Relaxed structures: Pnma YAlO3(001) on Pnma ScAlO3(001)

1 cell of YAlO3(001) on 1 of ScAlO3(001), with [100] along [100]; the film is strained by −1.6% and −2.4% in the plane and +1.4% along its normal. The learned potential PET-MAD placed the film on the substrate, for up to three pairs of terminations. DFT then relaxed up to 6 Å on each side of the interface, with the rest of the substrate held and the rest of the film rigid, and the same atoms of each slab alone.

The interface (30 Al, 90 O, 16 Sc and 14 Y atoms), relaxed in r2SCAN+rVV10:
150
Lattice="5.2235 0 0 0 7.1831 0 0 0 50.4" pbc="T T F"
O 0.851 3.776 6.573
O 0.848 7 6.573
O 2.441 1.795 6.876
Sc 0.343 1.795 7.305
Sc 5.11 5.388 7.251
Al 2.489 0.04 7.426
Al 2.489 3.551 7.425
O 2.974 5.387 7.443
O 4.157 0.437 8.317
O 4.158 3.155 8.316
O 1.626 0.362 9.006
O 1.629 3.233 9.008
O 0.247 5.387 9.247
Sc 2.985 1.796 9.712
Al 5.206 0.008 9.835
Al 5.206 3.584 9.835
Sc 2.223 5.386 10.017
O 4.99 1.796 10.441
O 3.639 4.054 10.804
O 3.639 6.722 10.803
O 1.016 4.051 11.38
O 1.015 6.725 11.38
O 2.387 1.796 11.731
Sc 4.859 5.387 12.212
Al 2.612 0 12.316
Al 2.612 3.592 12.316
Sc 0.365 1.796 12.419
O 2.837 5.387 12.901
O 4.206 0.435 13.257
O 4.206 3.157 13.257
O 1.594 0.435 13.837
O 1.594 3.157 13.837
O 0.225 5.387 14.193
Sc 2.977 1.796 14.675
Al 0 0 14.778
Al 0 3.592 14.778
Sc 2.247 5.387 14.882
O 4.999 1.796 15.364
O 3.63 4.026 15.719
O 3.63 6.748 15.719
O 1.018 4.026 16.3
O 1.018 6.748 16.3
O 2.387 1.796 16.656
Sc 4.859 5.387 17.137
Al 2.612 0 17.241
Al 2.612 3.592 17.241
Sc 0.365 1.796 17.345
O 2.837 5.387 17.826
O 4.206 0.435 18.182
O 4.206 3.157 18.182
O 1.594 0.435 18.763
O 1.594 3.157 18.763
O 0.225 5.387 19.119
Sc 2.977 1.796 19.6
Al 0 0 19.704
Al 0 3.592 19.704
Sc 2.247 5.387 19.808
O 4.999 1.796 20.289
O 3.626 4.036 20.643
O 3.626 6.739 20.643
O 1.016 4.035 21.228
O 1.017 6.74 21.228
O 2.382 1.796 21.564
Sc 4.856 5.388 22.059
Al 2.614 0.002 22.162
Al 2.613 3.59 22.162
Sc 0.366 1.796 22.271
O 2.843 5.388 22.776
O 4.212 0.419 23.086
O 4.21 3.171 23.086
O 1.609 0.442 23.678
O 1.607 3.147 23.677
O 0.241 5.388 24.057
Al 0.004 0 24.6
Sc 2.965 1.796 24.559
Al 0.004 3.592 24.6
Sc 2.278 5.389 24.752
O 4.994 1.796 25.112
O 3.632 3.989 25.607
O 3.633 6.786 25.608
O 1.032 3.945 26.124
O 1.032 6.829 26.124
O 2.481 1.797 26.628
Al 2.569 3.595 27.144
Al 2.57 7.181 27.144
Y 4.91 5.387 27.157
Y 0.225 1.797 27.255
O 2.666 5.388 27.633
O 4.083 0.314 28.265
O 4.083 3.278 28.264
O 1.488 0.328 28.693
O 1.488 3.264 28.693
O 0.065 5.388 29.372
Al 5.19 0.001 29.796
Y 2.819 1.797 29.765
Al 5.19 3.592 29.796
Y 2.339 5.388 29.834
O 5.089 1.796 30.23
O 3.673 3.902 30.899
O 3.674 6.874 30.9
O 1.061 3.899 31.32
O 1.062 6.876 31.319
O 2.479 1.796 31.981
Al 2.579 0.001 32.419
Al 2.578 3.592 32.42
Y 4.947 5.388 32.38
Y 0.21 1.797 32.46
O 2.679 5.388 32.858
O 4.097 0.314 33.518
O 4.097 3.279 33.518
O 1.485 0.314 33.942
O 1.485 3.279 33.943
O 0.067 5.388 34.602
Al 5.19 0.001 35.041
Y 2.822 1.797 35.001
Al 5.19 3.592 35.041
Y 2.335 5.388 35.081
O 5.091 1.796 35.479
O 3.672 3.906 36.139
O 3.672 6.87 36.14
O 1.06 3.906 36.565
O 1.061 6.87 36.562
O 2.479 1.796 37.224
Y 4.947 5.388 37.622
Al 2.579 0.001 37.662
Y 0.21 1.797 37.702
Al 2.578 3.592 37.662
O 2.679 5.388 38.1
O 4.101 3.285 38.75
O 4.101 0.307 38.751
O 1.482 0.33 39.177
O 1.482 3.262 39.178
O 0.102 5.387 39.846
Y 2.776 1.797 40.299
Al 5.2 3.599 40.291
Y 2.347 5.388 40.303
Al 5.2 7.176 40.292
O 5.051 1.796 40.729
O 3.664 3.88 41.317
O 3.665 6.893 41.319
O 1.141 3.832 41.81
O 1.144 6.944 41.809
Y 0.102 1.8 42.936
O 2.422 1.798 42.865
Al 2.789 3.674 42.885
Al 2.79 7.104 42.885
Y 0.068 5.391 43.14
O 2.351 5.39 43.484
O 4.346 0.074 43.838
O 4.345 3.523 43.837

The strained slab of Pnma YAlO3(001) alone (14 Al, 42 O and 14 Y atoms), relaxed in r2SCAN+rVV10:
70
Lattice="5.2235 0 0 0 7.1831 0 0 0 30.72" pbc="T T F"
O 0.813 3.662 6.565
O 0.813 7.116 6.565
O 2.804 1.797 6.917
Y 5.078 1.797 7.24
Al 2.361 0.083 7.514
Al 2.361 3.512 7.514
O 2.727 5.389 7.531
Y 5.05 5.389 7.453
O 4.009 0.238 8.582
O 4.009 3.356 8.582
O 1.488 0.289 9.078
O 1.488 3.305 9.078
O 0.096 5.389 9.662
Al 5.178 0.007 10.103
Y 2.806 1.797 10.098
Al 5.178 3.587 10.103
Y 2.376 5.389 10.104
O 5.055 1.797 10.542
O 3.672 3.918 11.216
O 3.672 6.859 11.216
O 1.056 3.903 11.639
O 1.056 6.875 11.638
O 2.475 1.797 12.3
Al 2.574 0.001 12.738
Al 2.574 3.593 12.739
Y 4.942 5.389 12.699
Y 0.206 1.797 12.779
O 2.674 5.388 13.177
O 4.092 0.315 13.837
O 4.093 3.28 13.837
O 1.481 0.315 14.261
O 1.481 3.279 14.262
O 0.062 5.389 14.921
Y 2.818 1.797 15.32
Al 5.186 0.002 15.36
Al 5.186 3.592 15.36
Y 2.33 5.389 15.4
O 5.086 1.797 15.798
O 3.667 3.907 16.458
O 3.668 6.87 16.459
O 1.055 3.907 16.884
O 1.056 6.87 16.881
O 2.475 1.797 17.543
Y 4.942 5.389 17.941
Al 2.574 0.001 17.981
Y 0.206 1.797 18.021
Al 2.574 3.593 17.981
O 2.674 5.388 18.419
O 4.096 0.308 19.07
O 4.097 3.285 19.069
O 1.477 0.331 19.496
O 1.478 3.262 19.497
O 0.097 5.388 20.165
Y 2.771 1.797 20.618
Al 5.195 3.599 20.61
Y 2.342 5.389 20.622
Al 5.196 7.177 20.611
O 5.047 1.796 21.048
O 3.659 3.881 21.636
O 3.661 6.893 21.638
O 1.137 3.832 22.129
O 1.139 6.945 22.128
O 2.417 1.799 23.184
Al 2.785 3.675 23.203
Al 2.786 7.105 23.204
Y 0.097 1.801 23.255
Y 0.063 5.392 23.459
O 2.346 5.39 23.803
O 4.341 0.075 24.157
O 4.34 3.524 24.156

The interface (30 Al, 90 O, 16 Sc and 14 Y atoms), relaxed in r2SCAN+rVV10:
150
Lattice="5.2235 0 0 0 7.1831 0 0 0 51.2" pbc="T T F"
O 0.851 3.776 6.843
O 0.848 7 6.843
O 2.441 1.795 7.145
Sc 5.11 5.388 7.52
Sc 0.343 1.795 7.574
Al 2.489 0.04 7.695
Al 2.489 3.551 7.694
O 2.974 5.387 7.713
O 4.157 0.437 8.586
O 4.158 3.155 8.585
O 1.626 0.362 9.275
O 1.629 3.233 9.278
O 0.247 5.387 9.517
Sc 2.985 1.796 9.981
Al 5.206 0.008 10.105
Al 5.206 3.584 10.104
Sc 2.223 5.386 10.287
O 4.99 1.796 10.71
O 3.639 4.054 11.073
O 3.639 6.722 11.072
O 1.016 4.051 11.649
O 1.015 6.725 11.649
O 2.387 1.796 12
Sc 4.859 5.387 12.481
Al 2.612 0 12.585
Al 2.612 3.592 12.585
Sc 0.365 1.796 12.689
O 2.837 5.387 13.17
O 4.206 0.435 13.526
O 4.206 3.157 13.526
O 1.594 0.435 14.107
O 1.594 3.157 14.107
O 0.225 5.387 14.463
Sc 2.977 1.796 14.944
Al 0 0 15.048
Al 0 3.592 15.048
Sc 2.247 5.387 15.152
O 4.999 1.796 15.633
O 3.63 4.026 15.989
O 3.63 6.748 15.989
O 1.018 4.026 16.569
O 1.018 6.748 16.569
O 2.387 1.796 16.925
Sc 4.859 5.387 17.407
Al 2.612 0 17.51
Al 2.612 3.592 17.51
Sc 0.365 1.796 17.614
O 2.837 5.387 18.096
O 4.206 0.435 18.451
O 4.206 3.157 18.451
O 1.594 0.435 19.032
O 1.594 3.157 19.032
O 0.225 5.387 19.388
Sc 2.977 1.796 19.869
Al 0 0 19.973
Al 0 3.592 19.973
Sc 2.247 5.387 20.077
O 4.999 1.796 20.558
O 3.61 4.002 20.886
O 3.623 6.773 20.911
O 1.012 4.037 21.468
O 0.989 6.761 21.525
O 2.36 1.777 21.861
Sc 4.882 5.351 22.34
Al 2.607 0.012 22.414
Al 2.564 3.573 22.407
Sc 0.307 1.749 22.572
O 2.835 5.371 22.904
O 4.157 3.115 23.348
O 4.171 0.366 23.524
O 1.419 3.067 23.909
O 1.625 0.405 24.031
O 0.29 5.337 24.288
Sc 2.901 1.964 24.779
Sc 2.609 5.634 24.883
Al 5.145 3.652 24.98
Al 0.111 7.108 24.993
O 3.357 3.931 25.561
O 4.838 1.728 25.713
O 4.114 6.399 26.146
O 1.499 6.3 26.4
O 2.02 1.906 26.619
O 0.397 3.958 26.866
Al 0.32 2.102 27.445
Al 0.166 5.781 27.517
Y 2.621 3.897 27.637
Y 2.981 0.334 27.687
O 0.109 0.387 28.088
O 3.993 2.47 28.635
O 3.977 5.397 28.683
O 1.361 5.429 29.025
O 1.349 2.471 29.091
O 2.753 0.346 29.863
Y 0.02 3.943 30.15
Al 2.855 2.159 30.21
Al 2.851 5.72 30.215
Y 0.46 0.363 30.255
O 2.951 3.939 30.631
O 4.364 1.849 31.305
O 4.364 6.041 31.309
O 1.749 1.849 31.735
O 1.743 6.024 31.724
O 0.325 3.939 32.387
Y 3.081 0.348 32.786
Al 0.226 2.143 32.825
Al 0.226 5.734 32.826
Y 2.594 3.939 32.866
O 0.126 0.347 33.264
O 3.932 2.457 33.924
O 3.931 5.421 33.924
O 1.319 2.457 34.348
O 1.319 5.421 34.349
O 2.738 0.347 35.008
Al 2.838 2.143 35.447
Y 5.206 3.939 35.407
Al 2.838 5.734 35.447
Y 0.47 0.347 35.486
O 2.937 3.939 35.885
O 4.356 1.829 36.546
O 4.356 6.049 36.545
O 1.744 1.829 36.968
O 1.745 6.049 36.97
O 0.325 3.939 37.629
Y 3.081 0.348 38.028
Al 0.226 2.143 38.067
Y 2.594 3.939 38.108
Al 0.226 5.734 38.068
O 0.126 0.347 38.506
O 3.911 2.455 39.141
O 3.979 5.426 39.221
O 1.356 5.386 39.511
O 1.288 2.443 39.625
O 2.753 0.36 40.247
Y 0.392 0.338 40.725
Al 2.824 2.138 40.684
Y 0.023 3.967 40.724
Al 2.819 5.736 40.678
O 2.91 3.926 41.109
O 4.367 1.9 41.722
O 4.229 5.963 41.984
O 1.581 6.082 41.95
O 1.694 1.857 42.357
O 0.284 3.94 43.219
Al 0.035 2.044 43.312
Y 2.787 3.844 43.344
Y 2.993 0.249 43.442
Al 0.548 5.779 43.356
O 0.106 0.268 43.813
O 3.731 2.209 44.305
O 2.107 5.633 44.374

The strained slab of Pnma YAlO3(001) alone (14 Al, 42 O and 14 Y atoms), relaxed in r2SCAN+rVV10:
70
Lattice="5.2235 0 0 0 7.1831 0 0 0 32" pbc="T T F"
O 1.987 2.065 7.14
O 1.987 5.794 7.14
O 5.218 3.929 7.492
Y 2.945 3.929 7.817
Y 2.972 0.338 8.027
O 0.072 0.338 8.106
Al 0.438 2.215 8.089
Al 0.438 5.644 8.089
O 4.014 2.369 9.157
O 4.014 5.489 9.158
O 1.311 2.421 9.652
O 1.312 5.436 9.652
O 2.702 0.337 10.237
Y 0.421 0.337 10.678
Al 2.844 2.139 10.678
Y 5.216 3.929 10.672
Al 2.844 5.719 10.678
O 2.967 3.929 11.117
O 4.349 1.807 11.791
O 4.35 6.051 11.791
O 1.742 1.824 12.213
O 1.742 6.034 12.213
O 0.323 3.929 12.875
Y 3.079 0.338 13.274
Al 0.223 2.133 13.313
Al 0.224 5.725 13.314
Y 2.591 3.929 13.354
O 0.123 0.337 13.752
O 3.929 2.447 14.412
O 3.928 5.411 14.412
O 1.317 2.447 14.836
O 1.317 5.411 14.836
O 2.735 0.337 15.496
Al 2.835 2.134 15.934
Y 5.203 3.929 15.895
Al 2.835 5.724 15.935
Y 0.467 0.338 15.974
O 2.935 3.929 16.373
O 4.353 1.819 17.034
O 4.354 6.039 17.033
O 1.741 1.819 17.456
O 1.742 6.039 17.458
O 0.323 3.929 18.117
Y 3.079 0.338 18.516
Al 0.223 2.133 18.555
Y 2.591 3.929 18.596
Al 0.224 5.725 18.556
O 0.123 0.337 18.994
O 3.908 2.446 19.629
O 3.977 5.417 19.709
O 1.354 5.377 19.999
O 1.286 2.433 20.113
O 2.751 0.35 20.735
Y 0.389 0.328 21.212
Al 2.821 2.128 21.172
Y 0.02 3.958 21.212
Al 2.817 5.726 21.166
O 2.907 3.916 21.597
O 4.364 1.89 22.21
O 1.579 6.072 22.438
O 4.226 5.953 22.472
O 1.691 1.847 22.845
O 0.281 3.93 23.707
Al 0.032 2.034 23.8
Y 2.784 3.834 23.832
Al 0.545 5.769 23.844
Y 2.99 0.239 23.93
O 0.103 0.258 24.301
O 3.728 2.199 24.793
O 2.105 5.623 24.862
